Relaxed structures from a DFT study of interstitial H in amorphous In-Zn oxide (In:Zn = 1:1)

They can include metastable forms and reference structures, such as a clean host or a free molecule. Learned potentials proposed many of the starting structures, and made any amorphous part.

A periodic cell (HIn36O90Zn36, charge +1), relaxed in r2SCAN:
163
Lattice="12.8149 0 0 0 12.8149 0 0 0 12.8149" pbc="T T T"
O 11.175 11.919 0.343
O 1.159 11.544 0.428
O 2.993 9.185 0.588
In 5.179 12.626 0.606
In 9.721 10.41 0.677
O 6.45 1.515 0.777
Zn 4.891 8.928 0.87
O 8.902 3.707 1.077
Zn 7.608 5.161 1.238
In 4.673 5.512 1.299
O 5.576 10.72 1.296
Zn 11.796 1.912 1.368
O 3.828 3.513 1.404
O 0.675 6.419 1.358
O 11.63 3.837 1.527
O 8.362 6.915 1.464
In 10.515 7.095 1.5
Zn 12.642 12.27 1.607
In 8.343 0.834 1.674
O 5.598 7.433 1.82
Zn 2.156 10.439 1.806
O 10.787 9.053 1.892
In 2.314 2.07 2.081
O 8.675 11.657 2.068
O 4.105 0.881 2.3
O 0.421 1.159 2.375
O 10.181 1.452 2.506
In 5.518 2.529 2.459
O 6.23 4.559 2.475
Zn 6.953 10.915 2.634
Zn 1.684 7.294 2.774
In 12.733 4.971 2.887
Zn 7.327 7.806 2.858
In 9.892 3.549 2.996
O 3.4 6.227 2.967
O 1.136 9.095 3.026
O 10.735 5.869 3.121
O 12.031 11.464 3.19
O 1.525 3.575 3.327
O 7.23 1.582 3.361
Zn 12.025 9.513 3.364
O 2.522 11.51 3.436
Zn 4.7 7.501 3.628
Zn 10.485 12.639 3.692
O 7.539 9.465 3.781
Zn 4.057 12.62 4.012
O 11.622 3.51 4.233
O 5.932 11.812 4.226
Zn 0.101 2.088 4.258
O 0.926 6.126 4.346
O 8.54 4.43 4.374
In 2.832 4.786 4.4
Zn 2.404 9.729 4.431
O 4.65 3.629 4.507
In 6.422 4.859 4.506
O 6.431 6.957 4.453
O 4.147 9.038 4.508
In 0.691 12.14 4.571
Zn 9.734 6.128 4.715
O 1.679 1.15 4.855
O 11.772 0.558 5.046
O 11.186 9.667 5.12
O 9.143 12.207 5.092
In 7.272 0.446 5.159
In 9.152 9.887 5.188
In 5.762 10.008 5.355
O 9.178 7.688 5.684
O 4.317 0.809 5.765
O 1.205 10.484 5.772
Zn 5.037 2.6 6.125
Zn 11.276 3.655 6.096
O 7.064 2.318 6.201
O 2.817 5.64 6.334
O 10.142 5.231 6.445
In 8.476 3.858 6.524
In 0.734 6.13 6.453
In 7.193 7.371 6.47
O 7.506 9.747 6.513
Zn 2.461 1.034 6.555
O 6.712 5.2 6.557
Zn 12.446 9.545 6.577
In 10.604 0.264 6.747
O 10.11 2.343 7.04
O 4.585 10.639 7.014
O 12.807 4.215 7.057
O 12.33 7.618 7.182
Zn 2.605 10.476 7.223
O 6.896 12.696 7.226
Zn 3.692 7.246 7.33
O 5.43 8.03 7.318
Zn 4.886 12.493 7.262
In 10.29 7.077 7.544
O 2.364 8.6 7.684
O 9.846 11.374 7.696
O 2.212 2.722 7.835
O 2.436 12.36 7.831
O 12.387 0.64 7.853
Zn 0.261 2.403 7.883
Zn 7.917 11.204 7.863
O 5.072 3.053 8.029
Zn 2.606 4.662 8.171
Zn 5.611 4.966 8.17
O 8.227 6.883 8.233
In 6.852 1.791 8.443
O 12.715 10.177 8.434
Zn 5.404 9.568 8.47
O 8.214 3.673 8.585
O 1.116 5.902 8.795
O 3.975 5.91 8.784
Zn 12.222 4.978 8.917
O 4.959 0.546 9.016
O 10.186 8.634 9.046
In 0.728 12.179 9.059
In 1.036 8.113 9.174
O 8.727 0.877 9.318
In 3.468 1.929 9.293
In 9.933 2.576 9.258
In 10.824 10.564 9.316
O 10.626 5.896 9.395
Zn 8.246 8.406 9.427
O 7.26 10.02 9.367
O 11.992 3.082 9.533
In 8.389 5.424 9.827
O 6.244 5.473 9.996
O 4.678 10.207 10.19
O 1.632 1.012 10.29
Zn 4.788 12.165 10.41
O 11.681 12.166 10.437
H 1.262 4.949 10.494
O 6.591 2.212 10.608
O 1.378 10.75 10.595
O 3.698 3.413 10.67
In 4.527 6.702 10.7
O 2.707 7.871 10.759
Zn 7.726 0.426 10.879
Zn 5.539 3.867 10.86
In 10.78 7.539 10.886
O 9.25 3.785 11.035
O 8.605 7.202 10.997
O 0.065 7.799 11.01
In 0.473 2.547 11.159
O 1.027 4.647 11.401
In 3.027 9.886 11.446
In 6.563 10.054 11.388
O 10.77 9.647 11.573
O 6.412 12.114 11.604
Zn 10.651 0.419 11.766
O 5.723 8.107 11.873
In 12.533 10.717 11.872
O 3.701 12.124 12.037
Zn 2.021 0.196 12.122
O 11.555 2.138 12.234
In 7.674 2.858 12.28
In 1.464 6.738 12.259
O 8.89 0.996 12.386
Zn 3.006 3.717 12.402
O 3.474 5.79 12.405
In 10.623 4.147 12.547
O 10.879 6.194 12.53
O 6.342 4.556 12.63
Zn 7.575 7.618 12.58
O 8.021 9.531 12.748
O 1.813 2.081 12.806

A periodic cell (HIn36O90Zn36, charge +1), relaxed in HSE06:
163
Lattice="12.8149 0 0 0 12.8149 0 0 0 12.8149" pbc="T T T"
O 1.141 11.563 0.434
O 11.164 11.922 0.351
O 3.015 9.23 0.562
In 5.188 12.62 0.596
In 9.724 10.409 0.677
O 6.453 1.499 0.776
Zn 4.902 8.946 0.861
O 8.904 3.717 1.085
Zn 7.587 5.151 1.243
In 4.649 5.513 1.325
O 0.728 6.369 1.341
O 5.597 10.737 1.3
Zn 11.774 1.932 1.373
O 3.829 3.516 1.407
O 8.334 6.915 1.448
O 11.612 3.855 1.528
In 10.467 7.097 1.505
Zn 12.635 12.274 1.625
In 8.337 0.831 1.682
O 5.568 7.431 1.821
Zn 2.147 10.447 1.791
O 10.764 9.044 1.891
O 8.664 11.66 2.043
In 2.308 2.079 2.067
O 4.096 0.897 2.295
O 0.412 1.179 2.356
In 5.518 2.522 2.434
O 10.161 1.462 2.518
O 6.209 4.549 2.481
Zn 6.956 10.924 2.66
Zn 1.67 7.279 2.77
In 12.733 4.961 2.878
Zn 7.299 7.801 2.851
In 9.894 3.556 2.996
O 3.401 6.224 2.993
O 1.135 9.086 3.011
O 10.738 5.884 3.117
O 12.037 11.47 3.209
O 1.534 3.573 3.324
O 7.198 1.555 3.357
Zn 12.015 9.517 3.36
O 2.515 11.513 3.434
Zn 4.702 7.501 3.646
Zn 10.484 12.651 3.719
O 7.555 9.455 3.77
Zn 4.054 12.632 4.008
Zn 0.095 2.07 4.242
O 11.62 3.506 4.224
O 0.909 6.105 4.339
O 5.931 11.807 4.255
O 8.54 4.415 4.371
In 2.83 4.779 4.4
Zn 2.407 9.735 4.405
O 4.65 3.658 4.534
In 6.426 4.851 4.504
O 6.435 6.938 4.452
O 4.157 9.046 4.516
In 0.69 12.127 4.589
Zn 9.737 6.117 4.72
O 1.657 1.127 4.867
O 11.77 0.546 5.069
O 11.169 9.653 5.123
O 9.133 12.204 5.101
In 7.275 0.443 5.166
In 9.143 9.869 5.17
In 5.75 10.014 5.377
O 9.172 7.678 5.693
O 4.306 0.817 5.772
O 1.209 10.469 5.763
Zn 5.052 2.596 6.127
Zn 11.26 3.65 6.088
O 7.079 2.313 6.202
O 2.79 5.643 6.323
O 10.129 5.225 6.449
In 0.714 6.098 6.434
In 8.47 3.857 6.529
O 6.723 5.198 6.55
In 7.196 7.36 6.465
O 7.509 9.758 6.492
Zn 2.457 1.032 6.56
Zn 12.453 9.526 6.576
In 10.615 0.273 6.769
O 10.104 2.342 7.047
O 4.578 10.647 7.023
O 12.791 4.205 7.051
O 12.329 7.585 7.17
Zn 2.591 10.474 7.235
O 6.891 12.707 7.234
Zn 3.698 7.249 7.325
O 5.437 8.041 7.281
Zn 4.883 12.502 7.267
In 10.286 7.072 7.546
O 2.368 8.595 7.716
O 9.853 11.41 7.733
O 2.222 2.721 7.842
Zn 7.927 11.208 7.847
O 2.416 12.354 7.836
O 12.389 0.646 7.868
Zn 0.267 2.409 7.914
O 5.093 3.053 8.036
Zn 2.621 4.67 8.158
Zn 5.63 4.963 8.18
O 8.229 6.889 8.228
In 6.854 1.792 8.448
O 12.725 10.194 8.427
Zn 5.411 9.57 8.46
O 8.219 3.692 8.585
O 1.121 5.867 8.792
O 3.993 5.921 8.784
Zn 12.213 4.97 8.914
O 4.94 0.556 9.025
O 10.207 8.637 9.046
In 0.726 12.186 9.061
In 1.064 8.039 9.173
O 8.722 0.91 9.326
In 3.469 1.942 9.297
In 9.921 2.595 9.256
In 10.854 10.558 9.306
O 10.625 5.907 9.387
Zn 8.272 8.411 9.424
O 7.253 10.008 9.353
O 11.975 3.083 9.547
In 8.392 5.436 9.823
O 6.251 5.483 10.01
O 4.671 10.202 10.193
O 1.618 1.034 10.287
Zn 4.786 12.162 10.412
O 11.668 12.163 10.441
H 1.262 4.936 10.471
O 6.613 2.217 10.611
O 1.379 10.789 10.621
O 3.719 3.405 10.671
In 4.535 6.697 10.709
O 2.714 7.853 10.772
Zn 7.722 0.445 10.893
Zn 5.556 3.863 10.865
In 10.796 7.536 10.884
O 9.252 3.803 11.039
O 8.63 7.199 10.986
O 0.08 7.717 10.974
In 0.464 2.548 11.168
O 1.045 4.631 11.377
In 3.017 9.876 11.421
In 6.566 10.058 11.364
O 10.825 9.628 11.583
O 6.415 12.103 11.59
Zn 10.65 0.432 11.781
O 5.733 8.119 11.858
In 12.529 10.759 11.877
O 3.711 12.154 12.042
Zn 2.024 0.198 12.112
O 11.55 2.16 12.236
In 1.471 6.698 12.244
In 7.687 2.861 12.283
O 8.886 1.013 12.401
Zn 3.019 3.707 12.397
O 3.495 5.786 12.407
O 10.871 6.206 12.546
In 10.607 4.165 12.555
O 6.352 4.526 12.634
Zn 7.59 7.639 12.554
O 8.053 9.55 12.687
O 1.811 2.089 12.804

A periodic cell (HIn36O90Zn36, charge -1), relaxed in r2SCAN:
163
Lattice="12.8149 0 0 0 12.8149 0 0 0 12.8149" pbc="T T T"
O 1.844 2.091 0.012
O 1.095 11.55 0.442
O 11.064 11.875 0.402
O 2.982 9.231 0.54
In 5.173 12.685 0.554
O 6.428 1.576 0.746
Zn 4.857 8.954 0.832
In 9.581 10.414 0.914
O 8.902 3.691 1.076
Zn 7.652 5.178 1.221
O 5.513 10.756 1.22
In 4.639 5.544 1.297
O 0.918 6.198 1.312
Zn 11.808 1.891 1.355
O 8.315 6.965 1.449
O 3.839 3.528 1.476
O 11.68 3.795 1.489
Zn 12.566 12.268 1.606
In 8.324 0.951 1.658
In 10.483 7.363 1.669
O 5.53 7.464 1.802
Zn 2.164 10.466 1.78
O 8.446 11.772 2.038
In 2.295 2.045 2.12
O 4.113 0.91 2.302
H 12.11 7.999 2.312
O 0.42 1.111 2.395
O 10.189 1.446 2.483
In 5.527 2.572 2.456
O 6.236 4.614 2.459
O 9.902 9.216 2.63
Zn 6.788 11.009 2.635
Zn 1.673 7.301 2.692
In 12.711 4.983 2.843
Zn 7.282 7.831 2.819
In 9.904 3.599 2.941
O 3.419 6.226 2.993
O 1.263 9.118 3.018
O 10.636 5.777 3.058
O 12.021 11.379 3.179
O 1.518 3.556 3.344
Zn 11.981 9.397 3.343
O 7.222 1.665 3.37
O 2.563 11.539 3.408
Zn 4.701 7.503 3.653
O 7.287 9.5 3.742
Zn 10.543 12.692 3.677
Zn 4.031 12.7 4.039
O 11.589 3.486 4.177
O 0.887 6.131 4.314
O 5.893 11.89 4.252
Zn 0.195 2.192 4.378
O 8.555 4.415 4.423
In 2.809 4.793 4.401
Zn 2.468 9.749 4.413
O 4.671 3.659 4.528
In 6.452 4.876 4.502
O 6.451 6.965 4.451
In 0.721 12.139 4.488
O 4.167 9.001 4.606
Zn 9.806 6.09 4.726
O 1.746 1.12 4.846
In 9.182 9.729 4.824
O 11.85 0.569 5.033
O 9.175 12.262 5.015
In 7.319 0.481 5.131
O 11.227 9.659 5.136
In 5.793 10.039 5.33
O 9.23 7.649 5.654
O 4.322 0.844 5.809
O 1.279 10.526 5.754
Zn 5.066 2.626 6.136
Zn 11.303 3.624 6.072
O 7.096 2.331 6.228
O 2.8 5.654 6.315
In 0.621 5.942 6.417
O 7.593 9.697 6.387
O 0.314 3.85 6.506
In 8.521 3.885 6.53
O 10.274 5.24 6.488
In 7.242 7.406 6.464
Zn 12.535 9.533 6.491
Zn 2.467 1.03 6.58
O 6.759 5.226 6.568
In 10.611 0.285 6.674
O 10.116 2.345 7.007
O 4.625 10.641 7.012
O 12.374 7.617 7.168
Zn 2.633 10.495 7.23
Zn 4.947 12.497 7.245
O 6.937 12.686 7.184
Zn 3.691 7.208 7.287
O 5.461 7.947 7.388
In 10.366 7.083 7.619
O 9.797 11.439 7.601
Zn 7.898 11.118 7.74
Zn 0.258 2.393 7.833
O 2.455 8.631 7.753
O 12.339 0.598 7.93
O 2.244 2.66 7.89
O 2.463 12.366 7.891
O 5.109 3.054 8.047
Zn 2.586 4.61 8.121
Zn 5.616 4.984 8.146
O 8.321 6.944 8.23
O 12.794 10.195 8.338
In 6.901 1.798 8.428
Zn 5.352 9.519 8.468
O 8.283 3.712 8.591
O 1.028 5.802 8.589
O 3.942 5.852 8.771
O 5.021 0.529 9.013
In 1.005 8.008 9.058
In 10.893 10.632 9.06
In 0.751 12.162 9.105
In 9.989 2.59 9.247
O 8.753 0.911 9.318
In 3.506 1.881 9.308
O 10.234 8.725 9.265
O 7.207 10.007 9.308
O 12.034 3.081 9.421
O 10.648 5.96 9.485
Zn 8.261 8.443 9.466
Zn 12.357 5.081 9.587
In 8.432 5.447 9.836
O 6.263 5.487 9.96
O 4.601 10.191 10.171
O 1.607 0.983 10.327
Zn 4.716 12.145 10.391
O 11.561 11.951 10.519
O 6.657 2.261 10.588
O 3.73 3.348 10.697
In 4.503 6.655 10.681
O 2.651 7.75 10.728
O 1.262 10.696 10.655
Zn 5.573 3.879 10.847
Zn 7.711 0.447 10.865
O 0.024 7.641 10.861
O 9.393 3.835 11.045
O 8.558 7.215 11.001
In 10.731 7.566 11.074
In 0.491 2.568 11.157
In 6.509 10.072 11.347
In 2.938 9.768 11.376
O 0.219 4.649 11.472
O 6.375 12.134 11.545
Zn 10.614 0.364 11.803
O 5.683 8.108 11.843
In 12.434 10.595 11.99
O 3.671 12.194 12.017
In 1.343 6.454 12.114
Zn 1.956 0.169 12.16
O 11.592 2.023 12.204
In 7.784 2.926 12.235
O 3.443 5.651 12.34
O 8.864 1.011 12.364
Zn 3.176 3.558 12.468
In 10.91 4.269 12.455
O 10.982 9.204 12.486
O 6.371 4.576 12.6
Zn 7.549 7.661 12.583
O 8.05 9.579 12.597
O 10.763 6.295 12.729

A periodic cell (HIn36O90Zn36, charge -1), relaxed in HSE06:
163
Lattice="12.8149 0 0 0 12.8149 0 0 0 12.8149" pbc="T T T"
O 1.834 2.114 0.012
O 1.084 11.573 0.435
O 11.066 11.874 0.417
O 3.006 9.281 0.49
In 5.192 12.675 0.551
O 6.441 1.544 0.748
Zn 4.87 8.979 0.815
In 9.586 10.412 0.897
O 8.894 3.683 1.098
Zn 7.627 5.156 1.22
In 4.589 5.555 1.345
O 0.927 6.176 1.303
O 5.516 10.776 1.258
Zn 11.794 1.914 1.353
O 8.296 6.949 1.439
O 3.839 3.534 1.479
O 11.671 3.818 1.478
Zn 12.572 12.265 1.628
In 8.325 0.944 1.678
In 10.469 7.335 1.676
O 5.482 7.465 1.804
Zn 2.166 10.477 1.751
O 8.469 11.77 2.041
In 2.295 2.053 2.112
O 4.107 0.936 2.303
H 12.105 7.977 2.276
O 0.417 1.135 2.374
In 5.535 2.571 2.411
O 10.183 1.459 2.484
O 6.202 4.617 2.465
O 9.904 9.195 2.594
Zn 1.639 7.286 2.7
Zn 6.812 11.017 2.654
In 12.712 4.966 2.842
Zn 7.235 7.801 2.8
In 9.905 3.597 2.938
O 3.398 6.23 3.03
O 1.266 9.117 2.986
O 10.632 5.766 3.06
O 12.032 11.393 3.208
O 1.531 3.557 3.346
Zn 11.987 9.407 3.329
O 7.191 1.669 3.363
O 2.565 11.541 3.399
Zn 4.692 7.502 3.679
O 7.293 9.474 3.728
Zn 10.561 12.731 3.714
Zn 4.036 12.717 4.032
O 11.593 3.477 4.161
O 0.861 6.114 4.314
O 5.913 11.899 4.271
Zn 0.2 2.166 4.351
O 8.547 4.383 4.431
In 2.802 4.788 4.417
Zn 2.475 9.755 4.375
In 6.453 4.857 4.507
O 6.441 6.939 4.452
In 0.738 12.13 4.507
O 4.661 3.699 4.573
O 4.184 9.025 4.6
Zn 9.797 6.04 4.732
O 1.762 1.102 4.836
In 9.175 9.584 4.783
In 7.31 0.521 5.146
O 11.891 0.565 5.065
O 11.196 9.615 5.12
O 9.194 12.451 5.072
In 5.803 10.055 5.325
O 9.2 7.597 5.648
O 1.276 10.494 5.733
O 4.325 0.852 5.817
Zn 11.3 3.616 6.055
Zn 5.066 2.631 6.154
O 7.095 2.344 6.254
O 2.772 5.664 6.315
In 0.607 5.926 6.412
O 7.604 9.688 6.352
O 0.298 3.852 6.521
In 8.517 3.885 6.55
O 10.269 5.228 6.495
In 7.225 7.383 6.468
Zn 12.521 9.523 6.48
Zn 2.472 1.032 6.58
O 6.764 5.22 6.569
In 10.605 0.317 6.683
O 10.118 2.368 7.027
O 4.625 10.64 7.001
O 12.361 7.594 7.159
Zn 2.621 10.482 7.223
O 6.925 12.697 7.196
Zn 3.687 7.207 7.313
Zn 4.94 12.497 7.253
O 5.463 7.939 7.386
In 10.365 7.055 7.628
O 9.811 11.467 7.621
Zn 7.92 11.126 7.694
O 2.449 8.626 7.791
O 12.332 0.605 7.944
Zn 0.256 2.401 7.859
O 2.251 2.658 7.896
O 2.437 12.349 7.872
O 5.123 3.052 8.07
Zn 2.584 4.619 8.113
Zn 5.631 4.977 8.166
O 8.329 6.941 8.221
O 12.786 10.208 8.323
In 6.9 1.789 8.44
Zn 5.364 9.529 8.45
O 8.288 3.737 8.607
O 1.017 5.793 8.579
O 3.95 5.847 8.784
O 4.988 0.535 9.022
In 0.993 7.963 9.043
In 10.903 10.636 9.053
In 0.748 12.169 9.094
In 9.98 2.61 9.248
O 10.257 8.728 9.249
O 8.755 0.94 9.326
In 3.509 1.903 9.319
O 7.21 9.996 9.284
O 12.019 3.084 9.439
Zn 8.291 8.448 9.443
O 10.645 5.966 9.489
Zn 12.352 5.078 9.598
In 8.434 5.46 9.846
O 6.266 5.493 9.982
O 4.597 10.184 10.173
O 1.594 1 10.322
Zn 4.725 12.139 10.402
O 11.55 11.947 10.517
O 6.684 2.25 10.592
O 3.749 3.35 10.707
In 4.508 6.637 10.698
O 2.651 7.71 10.738
O 1.265 10.713 10.656
O 0.032 7.592 10.838
Zn 7.714 0.451 10.879
Zn 5.599 3.859 10.859
O 8.577 7.226 10.987
O 9.407 3.852 11.057
In 10.743 7.583 11.066
In 0.473 2.561 11.164
In 2.921 9.726 11.322
In 6.524 10.058 11.309
O 0.222 4.639 11.477
O 6.39 12.101 11.535
Zn 10.617 0.364 11.819
O 5.693 8.114 11.829
In 12.435 10.636 11.983
O 3.697 12.286 12.022
In 1.341 6.436 12.114
Zn 1.962 0.186 12.154
O 11.587 2.03 12.204
In 7.821 2.916 12.234
O 8.864 1.007 12.383
In 10.922 4.294 12.449
O 3.458 5.654 12.36
O 10.992 9.24 12.428
Zn 3.175 3.562 12.469
O 6.408 4.519 12.594
Zn 7.572 7.675 12.569
O 8.049 9.595 12.586
O 10.758 6.314 12.721

A periodic cell (HIn36O90Zn36, charge -1), relaxed in r2SCAN:
163
Lattice="12.8149 0 0 0 12.8149 0 0 0 12.8149" pbc="T T T"
O 11.13 11.963 0.382
O 2.99 9.291 0.516
O 1.117 11.571 0.542
In 5.206 12.651 0.627
In 9.697 10.426 0.702
O 6.462 1.551 0.797
Zn 4.844 8.937 0.839
O 8.896 3.735 1.093
Zn 11.771 1.961 1.344
Zn 7.601 5.155 1.258
In 4.642 5.496 1.263
O 0.675 6.394 1.321
O 5.594 10.714 1.267
O 3.853 3.466 1.451
O 11.6 3.885 1.506
O 8.303 6.932 1.49
In 10.439 7.148 1.556
In 8.338 0.851 1.682
Zn 12.583 12.314 1.666
O 5.537 7.443 1.808
Zn 2.153 10.441 1.835
O 10.728 9.1 1.976
In 2.298 2.002 2.095
O 8.617 11.663 2.051
O 4.112 0.854 2.334
O 0.37 1.196 2.389
O 10.177 1.451 2.507
In 5.526 2.523 2.511
O 6.208 4.585 2.476
Zn 1.673 7.268 2.737
Zn 6.924 10.905 2.651
In 12.72 4.981 2.892
O 3.396 6.17 2.936
Zn 7.254 7.813 2.868
In 9.879 3.577 2.96
O 10.737 5.916 3.148
O 1.15 9.079 3.062
O 1.505 3.552 3.273
O 12.04 11.469 3.252
O 7.231 1.559 3.391
Zn 12.04 9.517 3.394
O 2.52 11.474 3.496
Zn 4.639 7.47 3.621
Zn 10.511 12.688 3.725
O 7.533 9.46 3.791
Zn 4.049 12.599 4.041
O 11.573 3.519 4.197
O 5.923 11.783 4.248
Zn 0.112 2.146 4.296
O 0.969 6.131 4.31
O 8.53 4.45 4.376
In 2.819 4.701 4.366
O 4.699 3.547 4.468
In 6.41 4.866 4.507
O 6.38 6.965 4.473
O 4.148 9.038 4.479
Zn 2.376 9.679 4.533
In 0.715 12.147 4.616
Zn 9.742 6.132 4.744
O 1.714 1.164 4.81
O 11.805 0.581 5.07
O 11.195 9.671 5.147
O 9.155 12.206 5.085
In 7.271 0.418 5.175
In 9.157 9.879 5.188
In 5.739 9.984 5.383
O 9.165 7.689 5.696
O 4.344 0.796 5.776
O 1.242 10.522 5.878
Zn 5.069 2.588 6.131
Zn 11.358 3.753 6.107
O 7.102 2.294 6.224
O 3.004 5.434 6.27
In 0.856 6.205 6.447
Zn 2.474 1.108 6.527
In 8.502 3.846 6.516
O 10.148 5.232 6.47
In 7.199 7.364 6.482
O 7.502 9.742 6.516
O 0.314 4.095 6.598
O 6.723 5.192 6.559
Zn 12.462 9.512 6.606
In 10.624 0.305 6.764
O 10.142 2.388 7.005
O 2.067 7.985 7.043
O 4.532 10.61 7.034
Zn 3.767 7.113 7.152
O 12.252 7.614 7.186
O 6.878 12.665 7.226
O 5.422 8.034 7.321
Zn 4.851 12.475 7.295
Zn 2.559 10.476 7.389
In 10.306 7.051 7.6
O 9.827 11.42 7.692
O 12.408 0.717 7.842
Zn 0.276 2.528 7.793
O 2.264 2.686 7.843
Zn 7.908 11.186 7.873
O 2.492 12.485 7.868
O 5.113 3.016 8.037
Zn 2.614 4.61 8.112
Zn 5.613 4.932 8.167
O 8.238 6.878 8.244
In 6.886 1.781 8.45
O 12.715 10.286 8.431
Zn 5.365 9.564 8.505
O 8.248 3.692 8.592
O 1.116 5.822 8.675
O 3.98 5.886 8.757
H 2.455 9.68 8.866
In 1.201 8.008 9
In 0.728 12.255 9.04
O 5.029 0.526 9.053
O 10.138 8.696 9.072
In 9.986 2.619 9.232
O 8.761 0.914 9.318
In 3.461 1.841 9.289
In 10.834 10.605 9.293
O 12.029 3.111 9.43
Zn 8.21 8.409 9.434
O 7.218 10.018 9.373
Zn 12.387 5.104 9.522
O 10.639 5.926 9.467
In 8.417 5.426 9.855
O 6.255 5.442 9.989
O 1.621 1.061 10.284
O 4.688 10.205 10.252
O 11.626 12.198 10.441
Zn 4.815 12.169 10.466
O 6.676 2.238 10.636
O 3.722 3.341 10.667
In 4.505 6.622 10.697
O 2.697 7.775 10.718
O 0.084 7.718 10.809
O 1.4 11.076 10.769
Zn 7.748 0.448 10.885
Zn 5.565 3.831 10.859
In 10.774 7.626 10.887
O 8.575 7.22 10.993
In 0.511 2.598 11.145
O 9.37 3.832 11.061
In 2.932 9.803 11.317
In 6.548 10.041 11.427
O 0.212 4.674 11.48
O 6.466 12.109 11.622
O 10.817 9.659 11.653
Zn 10.639 0.463 11.766
O 5.699 8.06 11.867
In 12.504 10.821 11.927
Zn 1.973 0.107 12.072
In 1.291 6.486 12.118
O 3.743 12.261 12.058
O 11.597 2.118 12.21
In 7.785 2.916 12.287
O 8.89 1.013 12.4
Zn 3.173 3.509 12.447
In 10.952 4.296 12.387
O 3.371 5.643 12.354
O 6.324 4.582 12.624
O 10.82 6.355 12.564
Zn 7.545 7.587 12.579
O 8.038 9.499 12.733
O 1.837 2.055 12.812

A periodic cell (HIn36O90Zn36, charge -1), relaxed in HSE06:
163
Lattice="12.8149 0 0 0 12.8149 0 0 0 12.8149" pbc="T T T"
O 11.11 11.939 0.408
O 3.004 9.34 0.457
O 1.099 11.585 0.516
In 5.205 12.671 0.609
O 6.458 1.553 0.8
Zn 4.848 8.959 0.809
In 9.711 10.381 0.791
O 8.902 3.751 1.091
Zn 7.593 5.162 1.247
In 4.633 5.503 1.28
O 0.711 6.349 1.332
O 5.589 10.746 1.252
Zn 11.748 1.955 1.355
O 3.853 3.482 1.452
O 11.605 3.875 1.507
O 8.29 6.943 1.468
In 10.421 7.162 1.554
In 8.322 0.853 1.69
Zn 12.586 12.306 1.667
O 5.513 7.454 1.793
Zn 2.137 10.447 1.791
O 8.589 11.674 2.037
In 2.29 2.017 2.07
O 10.553 9.059 2.2
O 4.096 0.885 2.324
O 0.373 1.198 2.369
O 10.15 1.462 2.514
In 5.52 2.534 2.499
O 6.203 4.592 2.472
Zn 6.901 10.928 2.659
Zn 1.66 7.251 2.758
In 12.719 4.961 2.894
Zn 7.248 7.82 2.854
In 9.884 3.592 2.953
O 3.404 6.172 2.957
O 1.138 9.072 3.029
O 10.735 5.905 3.129
O 1.52 3.541 3.28
O 12.047 11.467 3.255
O 7.197 1.553 3.384
Zn 12.025 9.514 3.43
O 2.515 11.48 3.46
Zn 4.664 7.47 3.623
Zn 10.512 12.695 3.73
O 7.51 9.469 3.78
Zn 4.031 12.629 4.027
O 11.576 3.507 4.181
Zn 0.119 2.127 4.284
O 0.962 6.103 4.314
O 5.904 11.797 4.262
O 8.54 4.441 4.374
In 2.833 4.694 4.354
O 4.722 3.571 4.468
In 6.434 4.869 4.499
O 6.402 6.954 4.463
O 4.165 9.031 4.49
Zn 2.401 9.694 4.461
In 0.716 12.123 4.615
Zn 9.76 6.141 4.742
O 1.696 1.124 4.825
O 9.129 12.219 5.05
O 11.812 0.566 5.079
In 9.147 9.873 5.143
In 7.267 0.427 5.168
O 11.179 9.705 5.182
In 5.73 10.003 5.381
O 9.166 7.697 5.691
O 4.326 0.818 5.777
O 1.276 10.491 5.834
Zn 5.09 2.593 6.126
Zn 11.345 3.77 6.085
O 7.122 2.3 6.228
O 3.007 5.404 6.257
In 0.852 6.158 6.448
Zn 2.471 1.117 6.535
In 8.505 3.861 6.518
O 6.747 5.212 6.549
O 10.142 5.246 6.472
In 7.218 7.376 6.478
O 7.497 9.75 6.481
O 0.303 4.066 6.587
Zn 12.516 9.463 6.577
In 10.622 0.348 6.747
O 10.135 2.407 7.002
O 4.528 10.61 7.04
Zn 3.788 7.084 7.124
O 12.241 7.577 7.14
O 2.06 7.915 7.064
O 6.849 12.689 7.213
O 5.436 8.02 7.308
Zn 4.83 12.485 7.288
Zn 2.541 10.483 7.384
In 10.32 7.058 7.611
O 9.767 11.488 7.627
Zn 0.259 2.542 7.828
Zn 7.863 11.192 7.838
O 12.354 0.736 7.904
O 2.261 2.663 7.865
O 2.471 12.473 7.865
O 5.129 3.034 8.034
Zn 2.656 4.587 8.1
Zn 5.643 4.943 8.169
O 8.277 6.933 8.246
O 12.718 10.412 8.313
In 6.879 1.792 8.441
Zn 5.372 9.555 8.493
O 8.261 3.733 8.59
O 1.125 5.742 8.664
O 3.997 5.89 8.764
H 2.397 9.633 8.876
O 5.002 0.549 9.045
In 1.33 7.856 9.035
In 0.731 12.272 9.037
In 10.857 10.67 9.111
In 9.968 2.637 9.226
O 10.212 8.753 9.173
O 8.744 0.95 9.307
In 3.449 1.846 9.316
O 7.216 10.011 9.358
O 11.998 3.119 9.455
O 10.648 5.959 9.472
Zn 8.274 8.441 9.469
Zn 12.381 5.108 9.564
In 8.439 5.454 9.851
O 6.276 5.461 9.995
O 4.675 10.215 10.246
O 1.588 1.065 10.291
O 11.525 12.081 10.479
Zn 4.814 12.174 10.454
O 6.695 2.254 10.628
O 3.738 3.342 10.668
In 4.541 6.617 10.706
O 2.748 7.753 10.723
Zn 5.583 3.834 10.85
O 0.137 7.593 10.773
O 1.355 11.051 10.759
Zn 7.74 0.479 10.889
In 10.825 7.616 10.937
O 8.616 7.22 10.998
O 9.37 3.848 11.063
In 0.473 2.584 11.162
In 2.906 9.791 11.259
In 6.552 10.065 11.404
O 0.206 4.644 11.504
O 6.46 12.115 11.598
Zn 10.61 0.425 11.809
O 5.721 8.086 11.845
In 12.475 10.785 11.941
O 3.752 12.38 12.036
Zn 1.956 0.113 12.078
In 1.296 6.429 12.147
O 10.986 9.408 12.07
O 11.575 2.089 12.216
In 7.79 2.929 12.288
O 8.868 1.032 12.413
Zn 3.178 3.514 12.443
In 10.928 4.279 12.41
O 3.388 5.649 12.359
O 6.329 4.566 12.62
O 10.835 6.327 12.6
Zn 7.574 7.637 12.56
O 8.073 9.547 12.668
O 1.825 2.083 12.804
